Relaxed structures from a DFT study of atomic C adsorbed on Ni/Si-terminated NiSi(010) (axes b < a < c)

They can include metastable forms and reference structures, such as a clean host or a free molecule. Learned potentials proposed many of the starting structures, and made any amorphous part.

A slab (CNi40Si40), relaxed in rev-vdW-DF2 with the first 32 atoms held:
81
Lattice="11.2008 0 0 -5.6004 10.3126 0 0 0 20" pbc="T T F"
Ni 1.742 0.04 6
Ni 7.342 0.04 6
Si -0.473 0.931 6
Si 5.128 0.931 6
Ni 1.058 2.618 6
Ni 6.659 2.618 6
Si 3.273 3.509 6
Si 8.873 3.509 6
Ni 1.742 5.196 6
Ni 7.343 5.196 6
Si -0.473 6.087 6
Si 5.128 6.087 6
Ni 1.058 7.774 6
Ni 6.659 7.774 6
Si -2.328 8.666 6
Si 3.273 8.666 6
Si 2.328 1.647 7.682
Si 7.928 1.647 7.682
Ni -1.058 2.538 7.682
Ni 4.542 2.538 7.682
Si 0.473 4.225 7.682
Si 6.073 4.225 7.682
Ni -1.742 5.117 7.682
Ni 3.858 5.117 7.682
Si -3.273 6.803 7.682
Si 2.328 6.803 7.682
Ni -1.058 7.695 7.682
Ni 4.542 7.695 7.682
Si 0.473 9.382 7.682
Si 6.073 9.382 7.682
Ni -1.742 10.273 7.682
Ni 3.858 10.273 7.682
Ni 7.34 0.052 9.344
Si 5.14 0.937 9.349
Si 3.266 3.511 9.339
Ni 1.746 5.199 9.336
Ni 7.361 5.202 9.35
Si -0.458 6.106 9.346
Si 5.153 6.092 9.337
Si 3.262 8.673 9.349
Ni 1.738 0.048 9.386
Si -0.473 0.94 9.357
Ni 1.052 2.626 9.368
Ni 6.663 2.635 9.35
Si 8.884 3.511 9.363
Ni 1.062 7.796 9.374
Ni 6.668 7.785 9.355
Si -2.322 8.68 9.366
Si 7.93 1.65 11.037
Si 2.357 1.672 11.036
Ni 4.539 2.555 11.022
Si 0.469 4.216 11.036
Si 6.073 4.233 11.03
Ni -1.709 5.138 11.018
Ni 3.884 5.11 11
Si -3.253 6.796 11.03
Si 2.352 6.783 11.008
Ni 4.517 7.668 11.013
Si 6.013 9.375 11.024
Ni -1.725 10.292 11.037
Ni 3.854 10.254 10.986
Ni -1.077 2.534 11.062
Ni -1.049 7.713 11.056
Si 0.49 9.403 11.07
Ni 1.697 0.089 12.51
Ni 6.64 7.793 12.537
Ni 7.382 0.092 12.632
Si 5.268 0.928 12.622
Ni 1.056 2.643 12.583
Ni 6.671 2.691 12.581
Ni 1.754 5.225 12.569
Ni 7.335 5.239 12.578
Ni 1.137 7.801 12.564
Si -2.459 8.671 12.625
Si 3.198 3.49 12.677
Si 8.808 3.512 12.663
Si -0.364 6.081 12.653
Si 5.18 6.05 12.682
Si -0.442 0.919 12.787
Si 3.304 8.518 12.846
C 3.645 10.273 13.142

A slab (CNi40Si40), relaxed in rev-vdW-DF2 with the first 32 atoms held:
81
Lattice="11.2008 0 0 -5.6004 10.3126 0 0 0 20" pbc="T T F"
Ni 1.742 0.04 6
Ni 7.342 0.04 6
Si -0.473 0.931 6
Si 5.128 0.931 6
Ni 1.058 2.618 6
Ni 6.659 2.618 6
Si 3.273 3.509 6
Si 8.873 3.509 6
Ni 1.742 5.196 6
Ni 7.343 5.196 6
Si -0.473 6.087 6
Si 5.128 6.087 6
Ni 1.058 7.774 6
Ni 6.659 7.774 6
Si -2.328 8.666 6
Si 3.273 8.666 6
Si 2.328 1.647 7.682
Si 7.928 1.647 7.682
Ni -1.058 2.538 7.682
Ni 4.542 2.538 7.682
Si 0.473 4.225 7.682
Si 6.073 4.225 7.682
Ni -1.742 5.117 7.682
Ni 3.858 5.117 7.682
Si -3.273 6.803 7.682
Si 2.328 6.803 7.682
Ni -1.058 7.695 7.682
Ni 4.542 7.695 7.682
Si 0.473 9.382 7.682
Si 6.073 9.382 7.682
Ni -1.742 10.273 7.682
Ni 3.858 10.273 7.682
Si 5.146 0.957 9.34
Si -0.454 6.084 9.345
Si 5.129 6.09 9.33
Si -2.337 8.689 9.334
Ni 7.367 0.04 9.364
Ni 1.734 0.056 9.351
Si -0.481 0.949 9.366
Ni 1.054 2.639 9.364
Ni 6.67 2.636 9.373
Si 3.268 3.526 9.357
Si 8.886 3.512 9.373
Ni 1.745 5.206 9.363
Ni 7.344 5.195 9.379
Ni 1.063 7.789 9.35
Ni 6.646 7.782 9.351
Si 3.302 8.656 9.386
Si 2.321 1.633 11.032
Si 7.94 1.629 11.05
Ni 4.51 2.558 11.043
Si 6.002 4.264 11.043
Ni 3.878 5.124 11.022
Si -3.188 6.824 10.962
Si 2.312 6.816 11.017
Ni -1.058 7.699 10.984
Si 0.445 9.402 11.013
Si 6.059 9.367 11.031
Ni -1.727 10.295 10.993
Ni -1.074 2.543 11.085
Si 0.506 4.225 11.089
Ni -1.7 5.117 11.05
Ni 4.552 7.627 11.083
Ni 3.889 10.265 11.068
Ni 6.62 2.655 12.537
Ni 7.278 5.302 12.481
C 5.57 6.157 12.519
Ni 6.672 7.734 12.498
Ni 1.022 7.85 12.543
Ni 1.758 0.03 12.561
Ni 7.308 0.067 12.58
Ni 1.061 2.626 12.597
Si 8.714 3.536 12.627
Si -2.367 8.641 12.649
Si -0.37 0.882 12.705
Si 5.177 0.893 12.683
Si 3.174 3.411 12.691
Ni 1.874 5.27 12.672
Si -0.332 6.074 12.654
Si 3.185 8.677 12.75
Si 3.891 6.389 13.238
